Relaxed structures from a DFT study of an adlayer of atomic H on Co/Si-terminated CoSi2(110)

They can include metastable forms and reference structures, such as a clean host or a free molecule. Learned potentials proposed many of the starting structures, and made any amorphous part.

A slab (Co30H15Si60), relaxed in rev-vdW-DF2 with the first 54 atoms held:
105
Lattice="11.3475 0 0 -3.7825 10.6985 0 0 0 22.5" pbc="T T F"
Co 0 0 6
Si 6.935 0.446 6
Si 9.456 1.337 6
Co 5.043 1.783 6
Si 0.63 2.229 6
Si 3.152 3.12 6
Co -1.261 3.566 6
Si 5.674 4.012 6
Si 8.195 4.904 6
Co 3.783 5.349 6
Si -0.63 5.795 6
Si 1.891 6.687 6
Co -2.522 7.132 6
Si 4.413 7.578 6
Si 6.935 8.47 6
Co 2.522 8.915 6
Si -1.891 9.361 6
Si 0.63 10.253 6
Si 1.261 0.446 7.891
Co 8.195 0.892 7.891
Si 3.783 1.337 7.891
Si 6.304 2.229 7.891
Co 1.891 2.675 7.891
Si 8.826 3.12 7.891
Si 0 4.012 7.891
Co 6.935 4.458 7.891
Si 2.522 4.904 7.891
Si 5.043 5.795 7.891
Co 0.63 6.241 7.891
Si 7.565 6.687 7.891
Si -1.261 7.578 7.891
Co 5.674 8.024 7.891
Si 1.261 8.47 7.891
Si 3.782 9.361 7.891
Co -0.63 9.807 7.891
Si 6.304 10.253 7.891
Co 0 0 9.783
Si 6.935 0.446 9.783
Si 9.456 1.337 9.783
Co 5.043 1.783 9.783
Si 0.63 2.229 9.783
Si 3.152 3.12 9.783
Co -1.261 3.566 9.783
Si 5.674 4.012 9.783
Si 8.195 4.904 9.783
Co 3.783 5.349 9.783
Si -0.63 5.795 9.783
Si 1.891 6.687 9.783
Co -2.522 7.132 9.783
Si 4.413 7.578 9.783
Si 6.935 8.47 9.783
Co 2.522 8.915 9.783
Si -1.891 9.361 9.783
Si 0.63 10.253 9.783
Si 1.268 0.435 11.638
Si 3.776 1.311 11.641
Si 2.528 4.897 11.637
Si 7.573 6.683 11.634
Si 3.763 9.362 11.631
Co -0.624 9.752 11.65
Co 8.163 0.882 11.742
Si 6.273 2.24 11.676
Si 8.84 3.097 11.658
Si -0.002 4.032 11.655
Co 6.956 4.458 11.749
Si 5.035 5.79 11.688
Co 0.638 6.259 11.681
Si -1.284 7.557 11.688
Co 5.664 8.031 11.717
Si 1.283 8.484 11.656
Si 6.32 10.272 11.694
Co 1.892 2.676 11.757
Si 6.806 0.421 13.444
Si 8.335 4.952 13.449
Si 1.974 6.734 13.386
Si 0.545 2.207 13.495
Si 3.231 3.135 13.5
Co -1.238 3.582 13.535
Si 4.378 7.554 13.526
Si 6.978 8.526 13.485
Si -1.868 9.335 13.527
Si 0.572 10.205 13.525
Si 9.468 1.341 13.572
Co 4.975 1.703 13.582
Si 5.663 3.968 13.566
Co 3.74 5.34 13.576
Si -0.604 5.816 13.564
Co 8.791 7.152 13.579
Co 2.528 8.896 13.604
Co -3.706 10.697 13.576
H 0.815 0.989 14.642
H 6.223 1.464 14.635
H -0.033 3.329 14.622
H 8.874 3.829 14.593
H 8.044 6.149 14.624
H 4.6 6.318 14.623
H 1.23 9.038 14.594
H 6.802 9.729 14.637
H 3.381 9.884 14.574
H 3.797 2.03 14.662
H 2.994 4.362 14.65
H -1.766 8.079 14.667
H 8.88 1.074 14.945
H 0.079 6.134 14.895
H 6.239 4.165 14.953

A slab (Co30H15Si60), relaxed in rev-vdW-DF2 with the first 54 atoms held:
105
Lattice="11.3475 0 0 -3.7825 10.6985 0 0 0 22.5" pbc="T T F"
Co 0 0 6
Si 6.935 0.446 6
Si 9.456 1.337 6
Co 5.043 1.783 6
Si 0.63 2.229 6
Si 3.152 3.12 6
Co -1.261 3.566 6
Si 5.674 4.012 6
Si 8.195 4.904 6
Co 3.783 5.349 6
Si -0.63 5.795 6
Si 1.891 6.687 6
Co -2.522 7.132 6
Si 4.413 7.578 6
Si 6.935 8.47 6
Co 2.522 8.915 6
Si -1.891 9.361 6
Si 0.63 10.253 6
Si 1.261 0.446 7.891
Co 8.195 0.892 7.891
Si 3.783 1.337 7.891
Si 6.304 2.229 7.891
Co 1.891 2.675 7.891
Si 8.826 3.12 7.891
Si 0 4.012 7.891
Co 6.935 4.458 7.891
Si 2.522 4.904 7.891
Si 5.043 5.795 7.891
Co 0.63 6.241 7.891
Si 7.565 6.687 7.891
Si -1.261 7.578 7.891
Co 5.674 8.024 7.891
Si 1.261 8.47 7.891
Si 3.782 9.361 7.891
Co -0.63 9.807 7.891
Si 6.304 10.253 7.891
Co 0 0 9.783
Si 6.935 0.446 9.783
Si 9.456 1.337 9.783
Co 5.043 1.783 9.783
Si 0.63 2.229 9.783
Si 3.152 3.12 9.783
Co -1.261 3.566 9.783
Si 5.674 4.012 9.783
Si 8.195 4.904 9.783
Co 3.783 5.349 9.783
Si -0.63 5.795 9.783
Si 1.891 6.687 9.783
Co -2.522 7.132 9.783
Si 4.413 7.578 9.783
Si 6.935 8.47 9.783
Co 2.522 8.915 9.783
Si -1.891 9.361 9.783
Si 0.63 10.253 9.783
Si 1.245 0.449 11.636
Si 6.31 2.249 11.625
Si -1.27 7.589 11.642
Co 5.694 8.038 11.648
Si 6.316 10.243 11.636
Co 8.19 0.881 11.7
Si 3.815 1.341 11.717
Co 1.907 2.658 11.744
Si 8.834 3.111 11.653
Si -0.006 4.027 11.652
Co 6.939 4.495 11.671
Si 2.563 4.881 11.692
Si 5.041 5.811 11.667
Si 7.582 6.695 11.662
Si 1.286 8.499 11.691
Si 3.788 9.355 11.652
Co -0.631 9.816 11.733
Co 0.653 6.252 11.762
Si 0.525 2.145 13.412
Si -1.993 9.297 13.41
Si 6.898 0.437 13.507
Si 9.446 1.34 13.5
Si 5.677 4.045 13.525
Si 8.18 4.914 13.516
Si -0.707 5.737 13.46
Si 1.996 6.735 13.509
Si 4.464 7.6 13.507
Si 6.912 8.475 13.51
Co 5.119 1.847 13.569
Si 3.194 3.12 13.638
Co 10.06 3.547 13.606
Co 3.843 5.396 13.587
Co 8.8 7.12 13.612
Co 2.598 8.932 13.585
Si 0.665 10.288 13.586
Co 7.525 10.665 13.598
H 0.75 0.967 14.628
H 6.331 1.588 14.617
H -0.49 4.543 14.647
H 2.605 5.67 14.643
H 1.781 7.954 14.639
H -1.76 8.137 14.633
H 4.114 1.911 14.726
H 9.284 2.569 14.662
H 5.048 5.147 14.659
H 8.056 6.161 14.687
H 5.641 7.895 14.661
H 6.822 9.79 14.71
H 3.353 9.905 14.656
H 2.354 3.109 14.91
H 0.007 10.039 14.932

A slab (Co30H15Si60), relaxed in rev-vdW-DF2 with the first 54 atoms held:
105
Lattice="11.3475 0 0 -3.7825 10.6985 0 0 0 22.5" pbc="T T F"
Co 0 0 6
Si 6.935 0.446 6
Si 9.456 1.337 6
Co 5.043 1.783 6
Si 0.63 2.229 6
Si 3.152 3.12 6
Co -1.261 3.566 6
Si 5.674 4.012 6
Si 8.195 4.904 6
Co 3.783 5.349 6
Si -0.63 5.795 6
Si 1.891 6.687 6
Co -2.522 7.132 6
Si 4.413 7.578 6
Si 6.935 8.47 6
Co 2.522 8.915 6
Si -1.891 9.361 6
Si 0.63 10.253 6
Si 1.261 0.446 7.891
Co 8.195 0.892 7.891
Si 3.783 1.337 7.891
Si 6.304 2.229 7.891
Co 1.891 2.675 7.891
Si 8.826 3.12 7.891
Si 0 4.012 7.891
Co 6.935 4.458 7.891
Si 2.522 4.904 7.891
Si 5.043 5.795 7.891
Co 0.63 6.241 7.891
Si 7.565 6.687 7.891
Si -1.261 7.578 7.891
Co 5.674 8.024 7.891
Si 1.261 8.47 7.891
Si 3.782 9.361 7.891
Co -0.63 9.807 7.891
Si 6.304 10.253 7.891
Co 0 0 9.783
Si 6.935 0.446 9.783
Si 9.456 1.337 9.783
Co 5.043 1.783 9.783
Si 0.63 2.229 9.783
Si 3.152 3.12 9.783
Co -1.261 3.566 9.783
Si 5.674 4.012 9.783
Si 8.195 4.904 9.783
Co 3.783 5.349 9.783
Si -0.63 5.795 9.783
Si 1.891 6.687 9.783
Co -2.522 7.132 9.783
Si 4.413 7.578 9.783
Si 6.935 8.47 9.783
Co 2.522 8.915 9.783
Si -1.891 9.361 9.783
Si 0.63 10.253 9.783
Si 1.243 0.449 11.646
Si 3.771 1.331 11.626
Si 8.831 3.117 11.63
Si 2.524 4.902 11.637
Si 7.555 6.684 11.626
Co 8.164 0.898 11.688
Si 6.28 2.229 11.697
Si -0.023 4.024 11.671
Co 6.956 4.452 11.748
Si 5.034 5.767 11.68
Co 0.617 6.248 11.68
Si -1.291 7.559 11.685
Co 5.634 8.025 11.724
Si 1.268 8.48 11.651
Si 3.744 9.383 11.678
Co -0.641 9.777 11.71
Si 6.305 10.248 11.66
Co 1.877 2.685 11.756
Si 9.51 1.358 13.391
Si 1.958 6.704 13.375
Si 0.58 2.216 13.521
Si 3.235 3.147 13.484
Si 8.316 4.939 13.456
Si -0.638 5.798 13.546
Si 4.372 7.552 13.535
Si 6.941 8.512 13.486
Si -1.949 9.316 13.484
Si 0.688 10.229 13.48
Co 11.339 0.004 13.609
Si 6.92 0.461 13.608
Co 4.999 1.728 13.565
Co 10.065 3.53 13.578
Si 5.668 3.983 13.581
Co 3.738 5.349 13.581
Co 8.757 7.139 13.574
Co 2.502 8.882 13.6
H 3.786 1.997 14.613
H -0.04 3.289 14.648
H 8.873 3.84 14.642
H 8.022 6.144 14.629
H 4.567 6.315 14.642
H -1.778 8.115 14.645
H 0.781 0.981 14.658
H 6.015 1.66 14.719
H 2.993 4.363 14.651
H 3.729 8.61 14.662
H 1.271 9.145 14.653
H 6.771 9.731 14.667
H 7.863 0.53 14.829
H 6.273 4.242 14.947
H 0.03 6.057 14.893

A slab (Co30H18Si60), relaxed in rev-vdW-DF2 with the first 54 atoms held:
108
Lattice="11.3475 0 0 -3.7825 10.6985 0 0 0 22.5" pbc="T T F"
Co 0 0 6
Si 6.935 0.446 6
Si 9.456 1.337 6
Co 5.043 1.783 6
Si 0.63 2.229 6
Si 3.152 3.12 6
Co -1.261 3.566 6
Si 5.674 4.012 6
Si 8.195 4.904 6
Co 3.783 5.349 6
Si -0.63 5.795 6
Si 1.891 6.687 6
Co -2.522 7.132 6
Si 4.413 7.578 6
Si 6.935 8.47 6
Co 2.522 8.915 6
Si -1.891 9.361 6
Si 0.63 10.253 6
Si 1.261 0.446 7.891
Co 8.195 0.892 7.891
Si 3.783 1.337 7.891
Si 6.304 2.229 7.891
Co 1.891 2.675 7.891
Si 8.826 3.12 7.891
Si 0 4.012 7.891
Co 6.935 4.458 7.891
Si 2.522 4.904 7.891
Si 5.043 5.795 7.891
Co 0.63 6.241 7.891
Si 7.565 6.687 7.891
Si -1.261 7.578 7.891
Co 5.674 8.024 7.891
Si 1.261 8.47 7.891
Si 3.782 9.361 7.891
Co -0.63 9.807 7.891
Si 6.304 10.253 7.891
Co 0 0 9.783
Si 6.935 0.446 9.783
Si 9.456 1.337 9.783
Co 5.043 1.783 9.783
Si 0.63 2.229 9.783
Si 3.152 3.12 9.783
Co -1.261 3.566 9.783
Si 5.674 4.012 9.783
Si 8.195 4.904 9.783
Co 3.783 5.349 9.783
Si -0.63 5.795 9.783
Si 1.891 6.687 9.783
Co -2.522 7.132 9.783
Si 4.413 7.578 9.783
Si 6.935 8.47 9.783
Co 2.522 8.915 9.783
Si -1.891 9.361 9.783
Si 0.63 10.253 9.783
Si 3.772 1.331 11.621
Si 2.506 4.922 11.65
Si 5.059 5.777 11.65
Si 3.793 9.368 11.621
Si 1.278 0.447 11.656
Co 8.203 0.917 11.711
Si 6.294 2.248 11.666
Co 1.901 2.675 11.745
Si 8.859 3.106 11.66
Si 0.004 3.978 11.662
Co 6.964 4.459 11.705
Co 0.601 6.24 11.705
Si 7.561 6.721 11.662
Si -1.294 7.592 11.66
Co 5.664 8.024 11.745
Si 1.271 8.45 11.666
Co -0.638 9.781 11.711
Si 6.287 10.252 11.656
Si 6.851 0.457 13.415
Si 3.276 3.168 13.445
Si 8.244 4.913 13.434
Si -0.68 5.785 13.434
Si 4.289 7.531 13.445
Si 0.714 10.242 13.415
Co 0 0 13.484
Co 5.007 1.743 13.548
Co 3.782 5.349 13.515
Co 2.558 8.956 13.548
Si 9.504 1.376 13.596
Si 0.596 2.21 13.624
Co -1.273 3.616 13.587
Si 5.675 4.006 13.551
Si 1.89 6.692 13.55
Co 8.838 7.082 13.587
Si 6.97 8.489 13.624
Si -1.94 9.322 13.595
H 0.834 0.608 14.615
H 6.247 1.481 14.613
H 3.821 2.055 14.618
H 8.792 3.794 14.584
H 3.009 4.391 14.594
H -0.4 4.59 14.577
H 7.964 6.109 14.577
H 4.555 6.308 14.594
H -1.228 6.904 14.584
H 3.745 8.643 14.618
H 1.318 9.219 14.613
H 6.728 10.094 14.614
H 8.741 1.202 14.901
H 1.224 2.718 14.911
H 6.311 4.183 14.919
H 1.253 6.516 14.919
H 6.339 7.983 14.911
H -1.177 9.496 14.901

A slab (Co30H18Si60), relaxed in rev-vdW-DF2 with the first 54 atoms held:
108
Lattice="11.3475 0 0 -3.7825 10.6985 0 0 0 22.5" pbc="T T F"
Co 0 0 6
Si 6.935 0.446 6
Si 9.456 1.337 6
Co 5.043 1.783 6
Si 0.63 2.229 6
Si 3.152 3.12 6
Co -1.261 3.566 6
Si 5.674 4.012 6
Si 8.195 4.904 6
Co 3.783 5.349 6
Si -0.63 5.795 6
Si 1.891 6.687 6
Co -2.522 7.132 6
Si 4.413 7.578 6
Si 6.935 8.47 6
Co 2.522 8.915 6
Si -1.891 9.361 6
Si 0.63 10.253 6
Si 1.261 0.446 7.891
Co 8.195 0.892 7.891
Si 3.783 1.337 7.891
Si 6.304 2.229 7.891
Co 1.891 2.675 7.891
Si 8.826 3.12 7.891
Si 0 4.012 7.891
Co 6.935 4.458 7.891
Si 2.522 4.904 7.891
Si 5.043 5.795 7.891
Co 0.63 6.241 7.891
Si 7.565 6.687 7.891
Si -1.261 7.578 7.891
Co 5.674 8.024 7.891
Si 1.261 8.47 7.891
Si 3.782 9.361 7.891
Co -0.63 9.807 7.891
Si 6.304 10.253 7.891
Co 0 0 9.783
Si 6.935 0.446 9.783
Si 9.456 1.337 9.783
Co 5.043 1.783 9.783
Si 0.63 2.229 9.783
Si 3.152 3.12 9.783
Co -1.261 3.566 9.783
Si 5.674 4.012 9.783
Si 8.195 4.904 9.783
Co 3.783 5.349 9.783
Si -0.63 5.795 9.783
Si 1.891 6.687 9.783
Co -2.522 7.132 9.783
Si 4.413 7.578 9.783
Si 6.935 8.47 9.783
Co 2.522 8.915 9.783
Si -1.891 9.361 9.783
Si 0.63 10.253 9.783
Si 1.268 0.447 11.62
Si 8.818 3.079 11.646
Si 0.005 4.032 11.633
Si 2.514 4.891 11.631
Si 7.565 6.689 11.645
Si 1.268 8.474 11.622
Co 8.154 0.861 11.721
Si 3.78 1.321 11.672
Si 6.276 2.258 11.666
Co 1.882 2.67 11.727
Si 5.046 5.813 11.68
Co 0.628 6.264 11.723
Si -1.302 7.565 11.719
Co 5.698 8.056 11.721
Si 3.76 9.32 11.671
Co -0.648 9.777 11.654
Si 6.307 10.3 11.653
Co 6.932 4.471 11.763
Si 6.821 0.356 13.427
Si 0.517 2.19 13.435
Si 2.006 6.726 13.428
Si 6.998 8.59 13.42
Si 9.47 1.321 13.544
Co -1.245 3.559 13.497
Si 8.333 4.894 13.452
Co 3.769 5.363 13.502
Si -1.847 9.346 13.542
Si 0.565 10.214 13.524
Co -3.696 10.691 13.549
Co 5.031 1.722 13.561
Si 3.19 3.112 13.586
Si -0.621 5.794 13.56
Si 4.408 7.59 13.564
Co 2.441 8.912 13.576
Si 5.609 3.987 13.653
Co 8.739 7.102 13.717
H 4.123 0.812 14.584
H 0.795 0.989 14.617
H 6.311 1.511 14.55
H -0.035 3.329 14.571
H 8.901 3.77 14.583
H 2.541 5.563 14.553
H 7.468 7.552 14.603
H 1.751 7.905 14.644
H 6.828 9.782 14.62
H 3.225 9.885 14.637
H 4.762 5.303 14.67
H -1.685 8.106 14.659
H 8.405 6.01 14.798
H 8.892 1.063 14.921
H 2.531 2.82 14.923
H 6.432 4.005 14.932
H -0.068 6.085 14.94
H 5.011 7.902 14.922

A slab (Co30H18Si60), relaxed in rev-vdW-DF2 with the first 54 atoms held:
108
Lattice="11.3475 0 0 -3.7825 10.6985 0 0 0 22.5" pbc="T T F"
Co 0 0 6
Si 6.935 0.446 6
Si 9.456 1.337 6
Co 5.043 1.783 6
Si 0.63 2.229 6
Si 3.152 3.12 6
Co -1.261 3.566 6
Si 5.674 4.012 6
Si 8.195 4.904 6
Co 3.783 5.349 6
Si -0.63 5.795 6
Si 1.891 6.687 6
Co -2.522 7.132 6
Si 4.413 7.578 6
Si 6.935 8.47 6
Co 2.522 8.915 6
Si -1.891 9.361 6
Si 0.63 10.253 6
Si 1.261 0.446 7.891
Co 8.195 0.892 7.891
Si 3.783 1.337 7.891
Si 6.304 2.229 7.891
Co 1.891 2.675 7.891
Si 8.826 3.12 7.891
Si 0 4.012 7.891
Co 6.935 4.458 7.891
Si 2.522 4.904 7.891
Si 5.043 5.795 7.891
Co 0.63 6.241 7.891
Si 7.565 6.687 7.891
Si -1.261 7.578 7.891
Co 5.674 8.024 7.891
Si 1.261 8.47 7.891
Si 3.782 9.361 7.891
Co -0.63 9.807 7.891
Si 6.304 10.253 7.891
Co 0 0 9.783
Si 6.935 0.446 9.783
Si 9.456 1.337 9.783
Co 5.043 1.783 9.783
Si 0.63 2.229 9.783
Si 3.152 3.12 9.783
Co -1.261 3.566 9.783
Si 5.674 4.012 9.783
Si 8.195 4.904 9.783
Co 3.783 5.349 9.783
Si -0.63 5.795 9.783
Si 1.891 6.687 9.783
Co -2.522 7.132 9.783
Si 4.413 7.578 9.783
Si 6.935 8.47 9.783
Co 2.522 8.915 9.783
Si -1.891 9.361 9.783
Si 0.63 10.253 9.783
Si 3.773 1.338 11.62
Si 2.488 4.908 11.635
Si 7.556 6.688 11.62
Si 6.271 10.257 11.636
Si 1.256 0.431 11.68
Co 8.173 0.907 11.727
Si 6.273 2.251 11.671
Co 1.88 2.647 11.746
Si 8.841 3.107 11.66
Si 0.005 3.99 11.662
Co 6.934 4.449 11.69
Si 5.038 5.78 11.679
Co 0.608 6.257 11.728
Si -1.292 7.599 11.67
Co 5.663 7.997 11.746
Si 1.277 8.456 11.66
Si 3.787 9.339 11.662
Co -0.63 9.797 11.688
Si 6.842 0.459 13.444
Si 3.255 3.144 13.44
Si 8.24 4.917 13.409
Si -0.722 5.808 13.444
Si 7.037 8.493 13.442
Si 0.673 10.267 13.41
Co 3.763 5.318 13.506
Co 7.547 10.667 13.507
Si 9.487 1.381 13.594
Co 5.002 1.742 13.573
Si 0.574 2.19 13.64
Co -1.274 3.613 13.56
Si 5.665 4.007 13.559
Si 1.922 6.731 13.595
Co 8.785 7.092 13.572
Si 4.356 7.538 13.637
Co 2.507 8.963 13.561
Si -1.9 9.354 13.557
H 6.212 1.475 14.645
H 3.813 2.063 14.641
H 8.794 3.786 14.567
H 2.953 4.396 14.566
H -0.408 4.58 14.557
H -1.352 6.826 14.644
H 7.596 7.409 14.641
H 1.23 9.132 14.567
H 6.737 9.743 14.567
H 3.371 9.932 14.559
H 0.721 0.635 14.674
H 4.503 5.983 14.672
H 8.772 1.188 14.922
H 1.238 2.691 14.913
H 6.371 4.203 14.895
H 1.208 6.54 14.924
H 5.016 8.038 14.913
H -1.189 9.556 14.89

A slab (Co30H18Si60), relaxed in rev-vdW-DF2 with the first 54 atoms held:
108
Lattice="11.3475 0 0 -3.7825 10.6985 0 0 0 22.5" pbc="T T F"
Co 0 0 6
Si 6.935 0.446 6
Si 9.456 1.337 6
Co 5.043 1.783 6
Si 0.63 2.229 6
Si 3.152 3.12 6
Co -1.261 3.566 6
Si 5.674 4.012 6
Si 8.195 4.904 6
Co 3.783 5.349 6
Si -0.63 5.795 6
Si 1.891 6.687 6
Co -2.522 7.132 6
Si 4.413 7.578 6
Si 6.935 8.47 6
Co 2.522 8.915 6
Si -1.891 9.361 6
Si 0.63 10.253 6
Si 1.261 0.446 7.891
Co 8.195 0.892 7.891
Si 3.783 1.337 7.891
Si 6.304 2.229 7.891
Co 1.891 2.675 7.891
Si 8.826 3.12 7.891
Si 0 4.012 7.891
Co 6.935 4.458 7.891
Si 2.522 4.904 7.891
Si 5.043 5.795 7.891
Co 0.63 6.241 7.891
Si 7.565 6.687 7.891
Si -1.261 7.578 7.891
Co 5.674 8.024 7.891
Si 1.261 8.47 7.891
Si 3.782 9.361 7.891
Co -0.63 9.807 7.891
Si 6.304 10.253 7.891
Co 0 0 9.783
Si 6.935 0.446 9.783
Si 9.456 1.337 9.783
Co 5.043 1.783 9.783
Si 0.63 2.229 9.783
Si 3.152 3.12 9.783
Co -1.261 3.566 9.783
Si 5.674 4.012 9.783
Si 8.195 4.904 9.783
Co 3.783 5.349 9.783
Si -0.63 5.795 9.783
Si 1.891 6.687 9.783
Co -2.522 7.132 9.783
Si 4.413 7.578 9.783
Si 6.935 8.47 9.783
Co 2.522 8.915 9.783
Si -1.891 9.361 9.783
Si 0.63 10.253 9.783
Si 3.781 1.333 11.62
Si 0.014 4.009 11.62
Si 7.554 6.684 11.615
Si 1.278 8.467 11.644
Si 3.786 9.346 11.639
Si 1.261 0.425 11.651
Co 8.165 0.903 11.721
Si 6.269 2.235 11.661
Co 1.894 2.668 11.735
Si 8.835 3.114 11.666
Co 6.909 4.451 11.715
Si 2.537 4.921 11.691
Si 5.018 5.785 11.726
Co 0.649 6.264 11.706
Si -1.275 7.58 11.663
Co -0.628 9.787 11.682
Si 6.286 10.27 11.653
Co 5.67 8.012 11.754
Si 6.839 0.44 13.437
Si 8.284 4.889 13.42
Si -0.712 5.812 13.405
Si 7.063 8.519 13.437
Si 0.681 10.253 13.393
Co 0.001 0.006 13.523
Si 0.549 2.19 13.482
Si 3.204 3.069 13.482
Co -1.209 3.611 13.547
Co 2.511 8.953 13.533
Si -1.885 9.352 13.548
Si 9.457 1.354 13.565
Co 4.991 1.733 13.586
Si 5.713 3.944 13.609
Si 1.928 6.729 13.604
Co 8.79 7.09 13.555
Si 4.355 7.581 13.617
Co 3.764 5.306 13.706
H 3.393 9.877 14.544
H 0.791 0.962 14.609
H 6.208 1.429 14.645
H -0.018 3.319 14.622
H 8.922 3.862 14.615
H 2.878 4.277 14.582
H 4.981 5.164 14.63
H -1.32 6.834 14.615
H 7.607 7.41 14.623
H 1.242 9.119 14.55
H 6.775 9.728 14.585
H 3.799 1.983 14.662
H 8.825 1.184 14.935
H 6.605 3.962 14.857
H 1.164 6.514 14.902
H 5.046 7.86 14.936
H -1.229 9.583 14.904
H 3.546 6.016 14.991

A slab (Co30H21Si60), relaxed in rev-vdW-DF2 with the first 54 atoms held:
111
Lattice="11.3475 0 0 -3.7825 10.6985 0 0 0 22.5" pbc="T T F"
Co 0 0 6
Si 6.935 0.446 6
Si 9.456 1.337 6
Co 5.043 1.783 6
Si 0.63 2.229 6
Si 3.152 3.12 6
Co -1.261 3.566 6
Si 5.674 4.012 6
Si 8.195 4.904 6
Co 3.783 5.349 6
Si -0.63 5.795 6
Si 1.891 6.687 6
Co -2.522 7.132 6
Si 4.413 7.578 6
Si 6.935 8.47 6
Co 2.522 8.915 6
Si -1.891 9.361 6
Si 0.63 10.253 6
Si 1.261 0.446 7.891
Co 8.195 0.892 7.891
Si 3.783 1.337 7.891
Si 6.304 2.229 7.891
Co 1.891 2.675 7.891
Si 8.826 3.12 7.891
Si 0 4.012 7.891
Co 6.935 4.458 7.891
Si 2.522 4.904 7.891
Si 5.043 5.795 7.891
Co 0.63 6.241 7.891
Si 7.565 6.687 7.891
Si -1.261 7.578 7.891
Co 5.674 8.024 7.891
Si 1.261 8.47 7.891
Si 3.782 9.361 7.891
Co -0.63 9.807 7.891
Si 6.304 10.253 7.891
Co 0 0 9.783
Si 6.935 0.446 9.783
Si 9.456 1.337 9.783
Co 5.043 1.783 9.783
Si 0.63 2.229 9.783
Si 3.152 3.12 9.783
Co -1.261 3.566 9.783
Si 5.674 4.012 9.783
Si 8.195 4.904 9.783
Co 3.783 5.349 9.783
Si -0.63 5.795 9.783
Si 1.891 6.687 9.783
Co -2.522 7.132 9.783
Si 4.413 7.578 9.783
Si 6.935 8.47 9.783
Co 2.522 8.915 9.783
Si -1.891 9.361 9.783
Si 0.63 10.253 9.783
Si 1.29 0.429 11.649
Si 3.765 1.325 11.608
Si 6.282 2.276 11.64
Si 2.498 4.912 11.622
Si 5.061 5.765 11.631
Si 3.789 9.373 11.637
Si 6.282 10.256 11.65
Co 8.181 0.921 11.709
Co 1.888 2.671 11.729
Si 8.868 3.107 11.67
Si -0.011 3.977 11.673
Co 6.985 4.476 11.71
Co 0.592 6.246 11.723
Si 7.574 6.736 11.674
Si -1.311 7.59 11.671
Co 5.661 8.02 11.737
Si 1.307 8.454 11.688
Co -0.609 9.76 11.707
Si 6.85 0.51 13.408
Si 3.279 3.15 13.417
Si 8.247 4.938 13.423
Si -0.693 5.784 13.424
Si 4.313 7.473 13.432
Si 0.718 10.228 13.426
Co -0.002 0.008 13.487
Co 5.006 1.724 13.529
Si 5.665 3.989 13.53
Co 3.768 5.325 13.483
Si 9.487 1.335 13.58
Si 0.628 2.204 13.611
Si 1.895 6.682 13.55
Si 6.93 8.512 13.618
Si -1.917 9.387 13.589
Co -1.268 3.588 13.728
Co 8.821 7.14 13.74
Co 2.637 8.945 13.702
H 0.769 0.614 14.646
H 6.21 1.515 14.614
H 3.815 2.031 14.593
H 8.758 3.86 14.601
H 2.989 4.383 14.56
H -0.411 4.63 14.605
H 7.963 6.087 14.607
H 4.575 6.246 14.567
H -1.2 6.859 14.606
H 1.263 9.208 14.627
H 3.361 10.087 14.576
H 6.8 10.094 14.65
H 3.534 8.283 14.798
H 8.741 1.073 14.88
H 1.365 2.633 14.872
H 6.253 4.149 14.919
H 1.299 6.58 14.939
H 6.162 8.091 14.871
H -1.162 9.682 14.879
H 10.322 2.804 14.968
H -2.776 7.916 14.985

A slab (Co30H21Si60), relaxed in rev-vdW-DF2 with the first 54 atoms held:
111
Lattice="11.3475 0 0 -3.7825 10.6985 0 0 0 22.5" pbc="T T F"
Co 0 0 6
Si 6.935 0.446 6
Si 9.456 1.337 6
Co 5.043 1.783 6
Si 0.63 2.229 6
Si 3.152 3.12 6
Co -1.261 3.566 6
Si 5.674 4.012 6
Si 8.195 4.904 6
Co 3.783 5.349 6
Si -0.63 5.795 6
Si 1.891 6.687 6
Co -2.522 7.132 6
Si 4.413 7.578 6
Si 6.935 8.47 6
Co 2.522 8.915 6
Si -1.891 9.361 6
Si 0.63 10.253 6
Si 1.261 0.446 7.891
Co 8.195 0.892 7.891
Si 3.783 1.337 7.891
Si 6.304 2.229 7.891
Co 1.891 2.675 7.891
Si 8.826 3.12 7.891
Si 0 4.012 7.891
Co 6.935 4.458 7.891
Si 2.522 4.904 7.891
Si 5.043 5.795 7.891
Co 0.63 6.241 7.891
Si 7.565 6.687 7.891
Si -1.261 7.578 7.891
Co 5.674 8.024 7.891
Si 1.261 8.47 7.891
Si 3.782 9.361 7.891
Co -0.63 9.807 7.891
Si 6.304 10.253 7.891
Co 0 0 9.783
Si 6.935 0.446 9.783
Si 9.456 1.337 9.783
Co 5.043 1.783 9.783
Si 0.63 2.229 9.783
Si 3.152 3.12 9.783
Co -1.261 3.566 9.783
Si 5.674 4.012 9.783
Si 8.195 4.904 9.783
Co 3.783 5.349 9.783
Si -0.63 5.795 9.783
Si 1.891 6.687 9.783
Co -2.522 7.132 9.783
Si 4.413 7.578 9.783
Si 6.935 8.47 9.783
Co 2.522 8.915 9.783
Si -1.891 9.361 9.783
Si 0.63 10.253 9.783
Si 1.289 0.424 11.648
Si 3.778 1.313 11.641
Si 8.859 3.106 11.638
Si 0.006 3.98 11.645
Si 2.49 4.914 11.615
Si 5.06 5.785 11.613
Si 3.793 9.379 11.64
Co 8.166 0.926 11.726
Si 6.266 2.264 11.659
Co 1.901 2.658 11.742
Co 6.95 4.464 11.719
Co 0.602 6.26 11.717
Si 7.572 6.725 11.681
Si -1.314 7.586 11.676
Co 5.666 8.027 11.729
Si 1.315 8.44 11.658
Co -0.59 9.759 11.725
Si 6.281 10.27 11.656
Si 6.87 0.534 13.441
Si 3.241 3.196 13.428
Si 8.257 4.914 13.419
Si -0.699 5.776 13.413
Si 4.324 7.496 13.427
Si 0.716 10.165 13.435
Co -1.274 3.625 13.547
Si 5.656 3.994 13.53
Co 3.78 5.348 13.466
Si 1.904 6.7 13.528
Co -3.777 10.684 13.483
Si 9.519 1.38 13.593
Si 0.58 2.215 13.629
Si 6.927 8.508 13.625
Si -1.921 9.366 13.59
Co 4.936 1.71 13.704
Co 8.803 7.134 13.748
Co 2.642 8.983 13.706
H 2.963 4.434 14.548
H 4.598 6.254 14.548
H 0.82 0.63 14.603
H 4.26 0.604 14.624
H 6.301 1.562 14.63
H 8.8 3.764 14.559
H -0.391 4.557 14.553
H 7.966 6.048 14.608
H -1.199 6.833 14.601
H 1.279 9.138 14.63
H 3.33 10.092 14.623
H 6.794 10.111 14.658
H 3.997 2.379 14.772
H 3.557 8.306 14.782
H 8.802 1.192 14.92
H 1.236 2.687 14.919
H 6.235 4.109 14.923
H 1.324 6.593 14.921
H 6.125 8.096 14.863
H -1.175 9.629 14.891
H 8.537 7.877 15.013
